Relaxed structures from a DFT study of one Ar atom in hydrogenated amorphous silicon nitride (SiN:H) with 20% H (modelled as Si44N62H26)

They can include metastable forms, forms that only their symmetry keeps from distorting, and reference structures, such as a clean host or a free molecule. Many lattices were held, and may come from another functional. Learned potentials proposed many of the starting structures, and made any amorphous part.

A cell of the film (26 H, 62 N and 44 Si atoms), relaxed in r2SCAN+rVV10:
132
Lattice="11.0568 -0.1076 -0.2274 -0.1073 10.9765 0.3192 -0.229 0.3193 11.3428" pbc="T T T"
Si 3.02 9.106 0.356
H 2.927 6.757 0.491
N 1.799 1.238 0.559
N 5.539 1.525 0.769
N 3.56 7.5 0.804
N 4.346 10.072 0.798
N 8.613 0.91 1.04
Si 4.714 3.009 0.982
N 6.072 4.117 1.023
N 8.86 4.02 1.068
Si 0.708 10.867 1.218
H 1.269 4.485 1.251
N 0.753 3.624 1.441
N 1.779 9.533 1.486
Si 6.957 0.975 1.59
Si 1.904 2.381 1.813
Si 10.328 3.94 1.95
H 10.112 8.83 1.858
N 3.394 3.214 2.047
N 10.962 0.166 2.148
Si 7.438 3.734 2.081
N 10.726 8.061 2.109
H 6.583 6.455 2.307
N 6.561 10.353 2.342
H 5.071 5.253 2.376
Si 9.537 1.065 2.522
Si 3.844 7.184 2.527
H 7.309 9.701 2.54
Si 4.906 10.003 2.468
N 7.052 2.151 2.848
N 10.644 5.382 2.791
Si 1.27 8.608 2.816
N 4.272 5.579 2.932
N 9.918 2.698 3.092
N 2.268 7.269 3.128
N 4.458 0.24 3.234
Si 10.135 6.955 3.211
N 4.877 8.421 3.223
N 1.953 1.517 3.32
Si 3.441 4.192 3.5
N 7.842 4.602 3.52
Si 7.233 6.189 3.604
N 8.546 7.315 3.679
Si 0.93 0.22 3.778
N 8.762 0.382 3.943
Si 3.488 1.4 4.05
H 2.246 7.05 4.12
Si 9.115 3.613 4.344
N 1.263 9.529 4.291
H 5.022 11.024 4.321
Si 7.385 1.433 4.431
N 1.948 4.521 4.385
N 4.239 2.996 4.519
Si 0.448 5.358 4.513
Si 5.631 8.252 4.838
N 6.129 6.606 4.932
N 0.231 7.043 4.895
H 1.881 3.736 5.042
N 10.3 4.464 5.271
Si 8.535 7.976 5.282
N 0.303 0.475 5.401
N 8.178 2.624 5.364
N 7.132 9.004 5.396
N 6.152 0.622 5.54
N 9.902 8.986 5.505
N 3.134 0.651 5.561
Si 0.508 8.61 5.629
Si 9.634 10.694 5.55
H 3.6 8.961 5.761
N 4.577 8.843 6.042
Si 4.713 3.713 6.058
H 3.801 4.859 6.13
N 8.416 6.515 6.261
Si 4.568 0.892 6.518
N 6.287 4.36 6.451
Si 6.734 6.061 6.498
Si 9.656 5.364 6.604
Si 7.023 10.279 6.556
Si 1.593 11.013 6.714
Si 7.577 3.287 6.821
N 8.622 10.865 6.921
N 1.43 9.198 7.098
N 4.456 2.46 7.242
N 8.759 4.271 7.564
H 0.806 5.647 7.613
N -0.1 6.094 7.729
Si 4.733 9.196 7.745
N 7.357 1.939 7.834
H 3.918 5.524 7.849
N 1.658 0.826 7.916
Si 8.8 0.949 7.924
H 10.056 1.736 7.888
N 6.218 6.792 8.027
N 6.411 9.716 8.052
N 4.023 10.72 8.06
H 9.339 3.748 8.214
H 0.758 1.083 8.313
N 3.7 8.031 8.526
Si 4.573 6.555 8.65
H 9.224 8.326 8.607
Si 2.008 8.563 8.739
Si 2.927 0.223 8.881
Si 4.1 2.867 8.904
H 2.986 3.828 8.951
N 9.065 7.4 9.01
Si 10.528 6.492 9.085
Si 6.795 2.252 9.419
Si 7.4 7.112 9.379
N 5.589 3.477 9.577
N 0.897 7.544 9.655
Si 6.978 10.2 9.664
N 3.619 1.445 9.843
N 8.543 11.118 9.777
N 6.227 0.61 9.99
N 2.329 9.778 10.038
N 8.189 2.871 10.211
N 10.162 5.172 10.17
N 7.39 5.614 10.281
N 4.664 6.022 10.271
N 6.886 8.576 10.3
Si 5.87 4.884 10.641
H 0.829 7.969 10.583
H 10.373 1.736 10.746
Si 8.642 4.512 10.703
H -0.098 4.695 10.655
Si 8.946 1.398 10.758
Si 4.798 0.753 10.924
H 2.038 1.716 11.008
H 4.437 6.737 10.976
H 3.754 3.632 11.091
H 7 8.444 11.307
H 10.602 10.614 11.292

A cell of the film with one added Ar (1 Ar, 26 H, 62 N and 44 Si atoms), relaxed in r2SCAN+rVV10:
133
Lattice="11.0568 -0.1076 -0.2274 -0.1073 10.9765 0.3192 -0.229 0.3193 11.3428" pbc="T T T"
Si 3.034 9.094 0.369
H 2.942 6.745 0.5
N 1.814 1.232 0.566
N 5.545 1.519 0.776
N 3.573 7.49 0.814
N 4.357 10.066 0.806
N 8.619 0.908 1.04
Si 4.718 3.001 0.985
N 6.071 4.116 1.023
N 8.859 4.02 1.055
H 1.269 4.473 1.231
Si 0.721 10.862 1.224
N 0.752 3.615 1.434
N 1.793 9.53 1.497
Si 6.965 0.972 1.594
Si 1.907 2.378 1.817
H 10.119 8.849 1.84
Si 10.327 3.943 1.936
N 3.398 3.211 2.048
Si 7.438 3.734 2.071
N 10.725 8.078 2.103
N 10.969 0.173 2.15
H 6.57 6.468 2.299
H 5.071 5.249 2.371
N 6.565 10.355 2.357
Si 9.542 1.073 2.523
Si 3.849 7.181 2.535
Si 4.907 10.008 2.478
H 7.309 9.701 2.563
N 7.057 2.153 2.846
N 10.64 5.398 2.753
Si 1.272 8.607 2.823
N 4.277 5.575 2.933
N 9.915 2.71 3.089
N 2.272 7.268 3.134
N 4.455 0.241 3.247
Si 10.122 6.966 3.191
N 4.874 8.425 3.227
N 1.953 1.522 3.33
Si 3.44 4.193 3.497
N 7.826 4.61 3.506
Si 7.218 6.196 3.596
N 8.534 7.32 3.67
Si 0.931 0.221 3.784
N 8.769 0.391 3.945
Si 3.484 1.399 4.066
H 2.25 7.047 4.124
Si 9.098 3.63 4.33
N 1.263 9.531 4.295
H 5.024 11.03 4.331
Si 7.387 1.439 4.432
N 1.935 4.527 4.352
N 4.227 2.997 4.53
Si 0.438 5.372 4.478
Si 5.623 8.257 4.838
N 6.113 6.609 4.926
N 0.226 7.051 4.868
H 1.851 3.727 4.986
N 10.265 4.515 5.233
Si 8.522 7.987 5.271
N 0.308 0.467 5.412
N 8.175 2.637 5.36
N 7.124 9.015 5.386
N 6.152 0.629 5.547
N 9.896 8.985 5.498
N 3.131 0.651 5.582
Si 0.5 8.6 5.623
Si 9.636 10.694 5.55
H 3.594 8.944 5.78
N 4.577 8.841 6.048
Si 4.705 3.714 6.068
H 3.797 4.863 6.13
N 8.384 6.535 6.254
Si 4.57 0.892 6.533
N 6.282 4.362 6.457
Si 6.713 6.067 6.494
Si 9.636 5.404 6.579
Si 7.024 10.282 6.555
Si 1.596 10.973 6.718
Si 7.584 3.296 6.821
N 8.623 10.866 6.918
N 1.436 9.161 7.085
N 4.447 2.462 7.259
Ar 1.188 3.467 7.377
N 8.773 4.286 7.548
H 0.792 5.882 7.525
N -0.152 6.212 7.686
Si 4.745 9.183 7.75
N 7.368 1.945 7.833
N 1.64 0.711 7.949
Si 8.805 0.946 7.924
H 10.065 1.721 7.894
H 3.899 5.513 7.859
N 6.203 6.791 8.028
N 6.424 9.708 8.051
N 4.043 10.711 8.07
H 9.362 3.769 8.195
H 0.732 0.891 8.368
N 3.701 8.022 8.524
H 9.187 8.344 8.594
Si 4.563 6.544 8.654
Si 2.012 8.551 8.743
Si 4.13 2.861 8.932
N 9.04 7.428 9.025
H 3.079 3.866 9.057
Si 10.505 6.526 9.07
Si 2.84 11.167 9.214
Si 6.819 2.245 9.424
Si 7.382 7.117 9.385
N 5.619 3.464 9.592
N 0.901 7.531 9.651
Si 6.981 10.195 9.667
N 3.627 1.43 9.848
N 8.548 11.111 9.777
N 6.238 0.608 9.994
N 10.159 5.184 10.139
N 2.352 9.75 10.055
N 8.219 2.865 10.202
N 7.39 5.614 10.277
N 4.664 6.01 10.274
N 6.856 8.576 10.307
H -0.09 4.717 10.614
Si 5.876 4.878 10.644
H 0.871 7.912 10.599
Si 8.649 4.513 10.69
Si 8.962 1.391 10.76
H 10.392 1.717 10.753
Si 4.808 0.746 10.931
H 2.06 1.706 11.018
H 4.441 6.725 10.981
H 3.761 3.617 11.092
H 6.946 8.443 11.316
H 10.617 10.601 11.3

A cell of the film with one added Ar (1 Ar, 26 H, 62 N and 44 Si atoms), relaxed in r2SCAN+rVV10:
133
Lattice="11.0568 -0.1076 -0.2274 -0.1073 10.9765 0.3192 -0.229 0.3193 11.3428" pbc="T T T"
Si 3.02 9.119 0.361
H 2.982 6.752 0.485
N 1.781 1.263 0.574
N 5.53 1.548 0.783
N 3.571 7.52 0.819
N 4.331 10.095 0.819
Si 4.709 3.032 0.996
N 6.069 4.137 1.04
N 8.61 0.937 1.056
N 8.861 4.034 1.081
H 1.276 4.521 1.306
Si 0.692 10.897 1.252
N 0.757 3.655 1.459
N 1.761 9.552 1.473
Si 6.951 0.999 1.602
Si 1.9 2.406 1.827
H 10.111 8.84 1.836
Si 10.326 3.959 1.963
N 3.392 3.235 2.063
Si 7.437 3.754 2.093
N 10.727 8.079 2.107
N 10.959 0.195 2.181
H 6.586 6.48 2.308
H 5.074 5.275 2.396
N 6.562 10.375 2.35
Si 9.531 1.089 2.541
Si 3.847 7.206 2.54
H 7.312 9.718 2.523
Si 4.907 10.025 2.478
N 10.643 5.405 2.795
Si 1.267 8.631 2.814
N 7.05 2.173 2.862
N 4.272 5.602 2.947
N 9.916 2.72 3.106
N 2.268 7.296 3.134
N 4.465 0.267 3.237
Si 10.136 6.978 3.212
N 4.88 8.444 3.231
N 1.954 1.541 3.334
Si 3.439 4.216 3.512
N 7.842 4.63 3.527
Si 7.237 6.218 3.605
N 8.548 7.35 3.674
Si 0.932 0.246 3.799
H 5.128 0.071 4.012
N 8.767 0.407 3.964
Si 3.494 1.425 4.053
H 2.243 7.08 4.126
N 1.26 9.551 4.291
Si 7.384 1.457 4.445
Si 9.109 3.636 4.352
N 1.944 4.544 4.393
N 4.236 3.02 4.529
Si 0.444 5.38 4.518
Si 5.641 8.281 4.84
N 6.136 6.636 4.932
N 0.228 7.066 4.896
H 1.872 3.756 5.045
N 10.298 4.481 5.272
Si 8.543 8.004 5.279
N 0.317 0.487 5.428
N 8.168 2.654 5.375
N 7.143 9.032 5.401
N 6.15 0.646 5.546
N 9.911 9.009 5.542
N 3.152 0.662 5.556
Si 0.522 8.627 5.635
Si 9.64 10.722 5.575
H 3.61 8.969 5.776
N 4.593 8.871 6.042
Si 4.699 3.738 6.07
H 3.78 4.878 6.141
N 8.425 6.536 6.246
N 6.272 4.394 6.449
Si 4.572 0.916 6.524
Si 6.743 6.085 6.495
Si 9.656 5.38 6.604
Si 7.027 10.309 6.56
Si 1.627 11.013 6.714
Si 7.558 3.324 6.824
N 8.611 10.917 6.931
N 1.496 9.179 7.078
N 4.446 2.483 7.252
H 0.835 5.669 7.55
N 8.746 4.299 7.565
N -0.08 6.077 7.714
Si 4.757 9.217 7.742
N 7.318 1.985 7.836
N 1.705 0.845 7.903
Si 8.759 1.01 7.931
H 10.026 1.783 7.912
H 3.959 5.518 7.866
N 6.252 6.802 8.033
N 6.423 9.738 8.056
N 4.035 10.735 8.059
H 9.318 3.778 8.225
H 0.838 1.24 8.251
H 9.188 8.052 8.27
N 3.753 8.033 8.516
Si 4.612 6.558 8.656
Si 2.071 8.521 8.734
Si 2.944 0.224 8.886
Si 4.078 2.886 8.915
N 9.089 7.296 8.948
H 2.961 3.845 8.958
Ar 10.611 9.809 9.032
Si 10.583 6.432 9.086
Si 6.768 2.264 9.432
Si 7.43 7.104 9.381
N 8.561 0.247 9.481
N 5.567 3.497 9.592
N 1.027 7.398 9.637
Si 6.961 10.228 9.676
N 3.591 1.464 9.86
N 6.173 0.622 9.99
N 2.381 9.754 10.029
N 8.152 2.904 10.229
N 10.181 5.146 10.189
N 7.391 5.632 10.311
N 4.677 6.045 10.284
N 6.946 8.59 10.294
H 1.041 7.735 10.603
H 10.353 1.786 10.732
Si 8.639 4.526 10.717
H -0.094 4.684 10.745
Si 5.871 4.898 10.659
Si 8.924 1.447 10.772
Si 4.77 0.777 10.944
H 2.026 1.729 11.024
H 4.482 6.781 10.976
H 3.744 3.658 11.108
H 7.069 8.457 11.3
H 10.516 10.674 11.392

A cell of the film with one added Ar (1 Ar, 26 H, 62 N and 44 Si atoms), relaxed in r2SCAN+rVV10:
133
Lattice="11.0568 -0.1076 -0.2274 -0.1073 10.9765 0.3192 -0.229 0.3193 11.3428" pbc="T T T"
Si 3.025 9.087 0.355
H 2.919 6.742 0.494
N 1.804 1.21 0.564
N 5.533 1.509 0.777
N 3.563 7.479 0.803
N 4.348 10.056 0.796
N 8.603 0.896 1.046
Si 4.708 2.991 0.984
N 6.064 4.101 1.03
N 8.848 4.001 1.081
Si 0.708 10.84 1.214
H 1.273 4.472 1.319
N 0.746 3.605 1.443
N 1.781 9.507 1.486
Si 6.949 0.956 1.598
Si 1.897 2.357 1.813
H 10.108 8.793 1.838
N 3.384 3.197 2.044
Si 10.318 3.914 1.959
N 10.958 0.145 2.143
Si 7.429 3.712 2.092
N 10.725 8.032 2.107
H 6.579 6.428 2.31
N 6.558 10.333 2.349
H 5.068 5.229 2.38
Si 9.532 1.043 2.526
Si 3.842 7.161 2.527
H 7.307 9.68 2.538
Si 4.903 9.983 2.468
N 10.638 5.353 2.799
Si 1.268 8.581 2.812
N 7.045 2.13 2.857
N 4.268 5.556 2.934
N 9.913 2.674 3.102
N 2.263 7.24 3.122
N 4.455 0.219 3.233
Si 10.132 6.929 3.211
N 4.871 8.4 3.223
N 1.949 1.494 3.321
Si 3.435 4.17 3.5
N 7.836 4.578 3.533
Si 7.227 6.164 3.609
N 8.541 7.29 3.678
Si 0.926 0.194 3.773
N 8.762 0.359 3.946
Si 3.484 1.376 4.051
H 2.238 7.015 4.112
N 1.259 9.503 4.286
H 5.022 11.006 4.319
Si 7.386 1.41 4.437
Si 9.112 3.593 4.356
N 1.942 4.496 4.389
N 4.234 2.972 4.515
Si 0.442 5.333 4.522
Si 5.623 8.229 4.838
N 6.118 6.582 4.931
N 0.229 7.018 4.893
H 1.878 3.711 5.045
N 10.296 4.446 5.287
Si 8.529 7.951 5.279
N 0.303 0.443 5.398
N 8.177 2.6 5.374
N 7.127 8.978 5.393
N 6.155 0.594 5.54
N 9.898 8.957 5.504
N 3.14 0.624 5.563
Si 0.504 8.581 5.625
Si 9.633 10.666 5.551
H 3.598 8.929 5.779
Si 4.713 3.687 6.054
H 3.797 4.828 6.132
N 4.578 8.816 6.05
N 8.401 6.492 6.258
Si 4.579 0.863 6.514
N 6.283 4.338 6.454
Si 6.721 6.041 6.499
Si 9.645 5.353 6.617
Si 7.023 10.248 6.556
Si 1.6 10.97 6.7
Si 7.576 3.267 6.829
N 8.619 10.828 6.921
N 1.435 9.162 7.085
N 4.473 2.43 7.235
N 8.751 4.256 7.577
H 0.787 5.717 7.627
N -0.136 6.123 7.744
H 10.056 1.681 7.838
N 7.363 1.916 7.84
H 3.889 5.53 7.822
Si 4.741 9.17 7.754
N 1.654 0.758 7.907
Si 8.799 0.917 7.919
N 6.199 6.775 8.027
N 6.42 9.69 8.058
N 4.042 10.7 8.062
H 9.323 3.725 8.228
H 0.735 0.893 8.321
N 3.694 8.018 8.537
H 9.138 8.304 8.458
Si 4.554 6.535 8.645
Si 2.004 8.556 8.74
Si 4.156 2.849 8.898
H 3.143 3.891 8.939
N 9.017 7.428 8.973
Si 10.486 6.545 9.094
Ar 0.755 3.33 9.158
Si 2.835 11.18 9.193
Si 6.833 2.234 9.433
Si 7.37 7.112 9.383
N 5.631 3.45 9.59
N 0.875 7.565 9.659
Si 6.979 10.184 9.675
N 3.627 1.437 9.832
N 8.547 11.104 9.784
N 6.239 0.599 10.003
N 2.337 9.768 10.041
N 8.236 2.869 10.205
N 10.12 5.294 10.251
N 7.372 5.617 10.293
N 4.644 5.987 10.263
N 6.848 8.565 10.313
Si 5.863 4.867 10.646
H 0.816 7.991 10.587
Si 8.635 4.531 10.721
Si 8.957 1.383 10.771
H 10.386 1.685 10.807
H -0.122 4.904 10.833
Si 4.8 0.741 10.924
H 2.052 1.685 11.018
H 4.409 6.701 10.968
H 3.757 3.612 11.085
H 6.922 8.425 11.322
H 10.614 10.572 11.284

A cell of the film (26 H, 62 N and 44 Si atoms), relaxed in r2SCAN+rVV10:
132
Lattice="10.9457 0.0126 0.1342 0.0137 10.8447 -0.291 0.1327 -0.2902 11.6509" pbc="T T T"
N 7.631 4.166 -0.009
Si 2.059 7.416 -0.017
N 9.908 9.207 0.039
Si 4.761 0.761 0.103
N 3.554 6.457 0.217
N 4.479 4.023 0.272
N 9.445 6.447 0.352
N 6.51 6.564 0.407
H 1.943 2.809 0.546
N 0.961 3.128 0.479
Si 6.119 3.35 0.563
Si 7.945 5.661 0.813
H 8.003 0.009 0.995
Si 0.091 1.719 1.043
Si 10.168 7.869 1.124
N 5.045 8.714 1.216
N 1.19 0.363 1.297
N 0.972 7.534 1.315
Si 3.812 5.249 1.423
H 1.742 4.275 1.633
N 4.65 0.593 1.814
Si 5.867 7.335 1.82
H 3.201 2.652 1.996
N 2.405 4.799 2.239
N 5.837 3.216 2.347
Si 4.436 9.919 2.314
H 9.098 2.159 2.431
H 9.427 7.993 2.373
H 7.493 8.789 2.406
N 7.74 5.296 2.504
N 5.034 5.913 2.523
Si 4.419 2.146 2.6
N 10.098 2.063 2.624
N 2.802 9.49 2.634
Si 1.511 10.636 2.582
Si 1.615 8.162 2.816
N 6.953 8.098 2.938
H 8.579 5.013 3.01
N 0.426 9.382 3.099
Si 6.205 4.754 3.151
H 0.173 5.015 3.542
Si 1.652 5.13 3.72
N 1.276 1.167 3.864
N 5.217 10.113 3.863
N 1.968 6.877 3.958
Si 10.495 1.454 4.202
N 3.987 1.832 4.245
H 9.447 7.47 4.296
Si 6.255 8.825 4.333
N 9.339 0.13 4.476
H 4.713 7.101 4.601
Si 10.387 9.6 4.559
Si 2.357 2.111 4.889
N 2.048 3.869 4.921
N 6.247 4.678 4.904
H 2.048 7.241 4.91
Si 5.17 0.813 4.984
N 6.731 1.546 4.996
N 9.69 8.129 5.033
N 5.524 7.463 5.116
N 7.344 9.53 5.434
Si 7.938 0.326 5.518
H 8.869 4.305 5.497
Si 6.775 3.188 5.702
H 1.471 4.018 5.758
N 0.318 10.033 5.831
N 10.681 2.012 5.853
N 8.433 3.464 5.856
Si 6.335 6.183 5.93
H 3.089 9.634 5.947
Si 8.429 8.338 6.173
N 2.136 1.3 6.491
N 7.898 6.74 6.545
N 4.743 0.79 6.62
H 0.293 9.316 6.551
Si 0.501 0.775 6.718
Si 9.36 2.425 6.824
H 5.342 8.891 6.853
Si 3.248 0.067 6.959
H 9.937 5.243 7.021
N 8.437 0.925 7.068
N 6.084 3.186 7.33
H 2.942 6.461 7.265
N 5.585 5.923 7.442
N 8.934 9.063 7.625
Si 8.879 5.908 7.819
N 5.225 8.73 7.849
Si 5.259 1.813 7.936
H 9.873 3.068 8.023
H 1.032 5.314 8.044
N 3.117 6.68 8.25
Si 6.249 4.633 8.336
Si 9.006 -0.137 8.352
N 10.601 0.536 8.408
Si 4.787 7.17 8.384
H 8.573 8.562 8.44
H 7.774 2.405 8.51
N 3.351 -0.141 8.665
N 6.085 0.594 8.819
N 7.918 4.858 8.8
H 10.306 7.539 8.811
Si 5.021 10.129 8.8
N 4.1 2.423 9.116
Si 1.971 5.735 9.109
N 9.712 6.759 9.083
H 1.534 9.58 9.214
N 8.015 2.328 9.492
Si 2.949 1.258 9.601
N 1.364 1.933 9.602
N 8.368 10.563 9.744
N 5.34 4.729 9.767
Si 0.235 0.687 9.853
N 5.135 7.365 10.05
N 1.076 10.086 9.972
Si 7.161 0.984 10.083
Si 8.584 3.784 10.081
N 2.402 4.331 10.05
Si 4.034 3.745 10.206
N 10.352 4.189 10.245
N 1.095 6.581 10.367
Si 0.979 3.378 10.46
Si 10.402 5.953 10.474
N 5.278 9.933 10.511
Si 5.307 5.976 10.966
H 10.847 8.97 11.041
N 3.276 0.756 11.218
Si 4.633 8.534 11.206
N 2.907 8.696 11.308
Si 2.176 10.262 11.293
Si 9.165 10.36 11.297
N 10.226 0.925 11.455
N 6.237 1.518 11.458

A cell of the film with one added Ar (1 Ar, 26 H, 62 N and 44 Si atoms), relaxed in r2SCAN+rVV10:
133
Lattice="10.9457 0.0126 0.1342 0.0137 10.8447 -0.291 0.1327 -0.2902 11.6509" pbc="T T T"
N 7.645 4.159 0.011
Si 2.065 7.414 -0.015
N 9.902 9.197 0.011
Si 4.76 0.765 0.103
N 3.568 6.464 0.224
N 4.508 4.023 0.294
N 9.457 6.439 0.369
N 6.525 6.562 0.427
N 0.95 3.096 0.503
H 1.925 2.753 0.551
Si 6.139 3.343 0.579
H 8.002 10.831 0.683
Si 7.957 5.658 0.832
Si 0.061 1.7 1.038
Si 10.167 7.878 1.115
N 5.044 8.719 1.226
N 1.169 0.355 1.285
N 0.968 7.554 1.308
Si 3.821 5.248 1.425
H 1.768 4.203 1.629
N 4.665 0.599 1.814
Si 5.87 7.34 1.83
H 3.215 2.644 1.977
N 2.417 4.761 2.218
Si 4.436 9.932 2.315
H 9.055 2.111 2.414
N 5.853 3.212 2.363
H 9.417 8.027 2.355
H 7.479 8.806 2.418
N 7.75 5.299 2.525
N 5.039 5.915 2.534
N 10.059 2.067 2.605
Si 4.426 2.15 2.599
N 2.798 9.528 2.625
Si 1.5 10.663 2.578
Si 1.628 8.195 2.792
H 8.584 4.987 3.019
N 6.946 8.112 2.952
N 0.423 9.403 3.09
Si 6.211 4.755 3.161
H 0.203 5.133 3.546
Si 1.689 5.163 3.689
N 1.253 1.204 3.845
N 2.098 6.901 3.856
N 5.203 10.123 3.871
Si 10.467 1.483 4.188
N 3.972 1.841 4.239
H 9.336 7.544 4.207
Si 6.242 8.839 4.347
N 9.302 0.166 4.451
H 4.814 7.033 4.505
Si 10.347 9.634 4.519
H 2.535 7.24 4.71
Si 2.343 2.137 4.875
N 2.046 3.901 4.904
N 6.234 4.689 4.914
Si 5.15 0.824 4.989
N 6.708 1.561 5.004
N 9.614 8.176 4.955
N 5.523 7.457 5.117
Si 7.917 0.345 5.517
H 8.843 4.32 5.49
N 7.313 9.554 5.457
Si 6.753 3.198 5.712
H 1.454 4.056 5.728
N 10.659 2.056 5.835
N 0.254 10.089 5.796
N 8.407 3.49 5.872
Si 6.35 6.189 5.942
H 3.045 9.658 5.947
Si 8.416 8.354 6.16
N 2.114 1.327 6.479
H 0.23 9.397 6.533
N 4.718 0.802 6.622
N 7.914 6.75 6.555
Ar 0.882 7.213 6.59
Si 0.474 0.813 6.696
Si 9.344 2.449 6.822
H 5.225 8.861 6.852
Si 3.217 0.091 6.958
N 8.43 0.942 7.063
H 9.916 5.209 7.059
N 6.073 3.186 7.342
H 3.092 6.186 7.354
N 5.617 5.925 7.457
N 8.958 9.067 7.608
Si 8.873 5.907 7.843
Si 5.246 1.813 7.942
N 5.173 8.715 7.856
H 9.866 3.072 8.028
H 1.075 5.146 8.144
Si 9.006 -0.13 8.337
N 3.184 6.532 8.312
N 10.598 0.548 8.398
Si 6.255 4.624 8.354
Si 4.805 7.145 8.418
H 8.569 8.576 8.416
H 7.774 2.407 8.518
N 3.333 -0.127 8.662
N 6.071 0.588 8.814
N 7.918 4.849 8.82
Si 4.999 10.127 8.797
H 10.262 7.562 8.872
N 4.098 2.426 9.129
N 9.702 6.749 9.113
Si 1.997 5.659 9.174
H 1.536 9.585 9.204
N 8.01 2.323 9.5
Si 2.941 1.265 9.61
N 1.355 1.932 9.61
N 8.357 10.553 9.723
Si 0.229 0.683 9.844
N 5.348 4.724 9.786
N 1.072 10.081 9.963
Si 7.152 0.976 10.077
Si 8.589 3.774 10.097
N 5.178 7.371 10.072
Si 4.053 3.73 10.243
N 2.417 4.292 10.153
N 10.354 4.175 10.268
N 1.106 6.561 10.374
Si 0.976 3.357 10.497
Si 10.408 5.938 10.489
N 5.269 9.937 10.508
Si 5.327 5.974 10.982
H 10.848 8.974 11.024
N 3.27 0.756 11.224
Si 4.64 8.534 11.213
N 2.911 8.692 11.3
Si 2.169 10.257 11.29
Si 9.151 10.346 11.275
N 10.208 0.914 11.441
N 6.238 1.517 11.457

A cell of the film with one added Ar (1 Ar, 26 H, 62 N and 44 Si atoms), relaxed in r2SCAN+rVV10:
133
Lattice="10.9457 0.0126 0.1342 0.0137 10.8447 -0.291 0.1327 -0.2902 11.6509" pbc="T T T"
N 7.649 4.162 0.015
Si 2.08 7.421 -0.007
N 9.927 9.195 0.035
Si 4.765 0.77 0.118
N 3.592 6.473 0.204
N 4.492 4.014 0.286
N 9.457 6.436 0.366
N 6.531 6.561 0.44
H 1.961 2.754 0.511
N 0.986 3.1 0.46
Si 6.133 3.348 0.582
Si 7.962 5.655 0.842
H 8.031 0.003 0.997
Si 0.102 1.701 1.029
Si 10.182 7.862 1.13
N 5.064 8.725 1.235
N 1.191 0.336 1.285
N 0.986 7.523 1.315
Si 3.828 5.259 1.411
H 1.773 4.251 1.529
N 4.636 0.598 1.829
Si 5.875 7.338 1.843
H 3.19 2.672 2.01
N 2.386 4.822 2.148
Si 4.428 9.919 2.33
H 9.108 2.183 2.401
N 5.836 3.218 2.367
H 9.419 7.982 2.365
H 7.5 8.786 2.445
N 7.746 5.292 2.533
N 5.033 5.915 2.538
N 10.1 2.043 2.605
Si 4.408 2.157 2.607
N 2.797 9.459 2.644
Si 1.488 10.579 2.559
Si 1.611 8.129 2.823
H 8.58 5.008 3.045
N 6.949 8.099 2.971
N 0.403 9.335 3.081
Si 6.204 4.756 3.173
H 0.07 5.113 3.335
Si 1.544 5.11 3.581
N 1.235 1.073 3.856
N 1.938 6.823 3.933
N 5.205 10.124 3.885
Si 10.472 1.415 4.18
N 3.961 1.846 4.25
H 9.406 7.454 4.29
Si 6.239 8.829 4.358
N 9.314 0.103 4.464
Si 10.372 9.573 4.543
H 4.716 7.085 4.623
N 1.755 3.748 4.672
Si 2.296 2.059 4.823
N 6.241 4.682 4.932
H 2.013 7.133 4.901
Si 5.159 0.835 4.995
N 6.727 1.555 5.008
N 9.668 8.111 5.022
N 5.517 7.461 5.143
H 1.032 3.821 5.397
Si 7.928 0.318 5.525
H 8.883 4.312 5.509
N 7.331 9.527 5.459
Si 6.789 3.194 5.724
N 10.662 1.973 5.835
N 0.308 9.997 5.817
N 8.448 3.467 5.86
Si 6.344 6.189 5.959
H 3.123 9.636 5.968
Si 8.428 8.331 6.18
N 2.12 1.277 6.455
H 0.246 9.29 6.545
N 4.742 0.83 6.635
N 7.917 6.73 6.556
Si 0.493 0.74 6.698
Si 9.365 2.412 6.823
Ar 3.334 4.235 6.87
H 5.396 8.916 6.868
Si 3.255 0.083 6.964
H 9.961 5.243 7.039
N 8.436 0.918 7.072
N 6.133 3.193 7.368
H 2.793 6.928 7.413
N 5.63 5.956 7.493
N 8.945 9.055 7.628
Si 8.902 5.91 7.838
N 5.262 8.755 7.861
Si 5.286 1.824 7.96
H 9.896 3.054 8.015
H 1.054 5.421 8.062
Si 9.009 -0.144 8.355
N 10.61 0.521 8.397
Si 6.287 4.648 8.369
N 3.13 6.837 8.375
Si 4.83 7.206 8.419
H 8.584 8.555 8.443
H 7.785 2.417 8.537
N 3.369 -0.126 8.67
N 6.109 0.601 8.829
N 7.952 4.859 8.829
H 10.321 7.548 8.837
Si 5.037 10.146 8.812
Si 1.995 5.786 9.14
N 9.728 6.764 9.101
N 4.139 2.42 9.159
H 1.563 9.576 9.201
N 8.046 2.322 9.513
Si 2.969 1.264 9.613
N 1.383 1.937 9.583
N 8.376 10.552 9.747
Si 0.258 0.681 9.836
N 5.361 4.743 9.789
N 2.424 4.348 10.042
N 1.099 10.079 9.956
Si 7.179 0.982 10.101
Si 8.611 3.779 10.106
N 5.224 7.394 10.073
Si 4.056 3.756 10.226
N 10.374 4.187 10.253
Si 1.002 3.38 10.448
N 1.098 6.587 10.4
Si 10.415 5.951 10.492
N 5.285 9.949 10.523
Si 5.349 5.998 10.977
H 10.865 8.953 11.037
N 3.279 0.76 11.229
Si 4.661 8.542 11.222
N 2.933 8.695 11.315
Si 2.19 10.253 11.284
Si 9.185 10.348 11.292
N 10.245 0.913 11.437
N 6.253 1.516 11.479
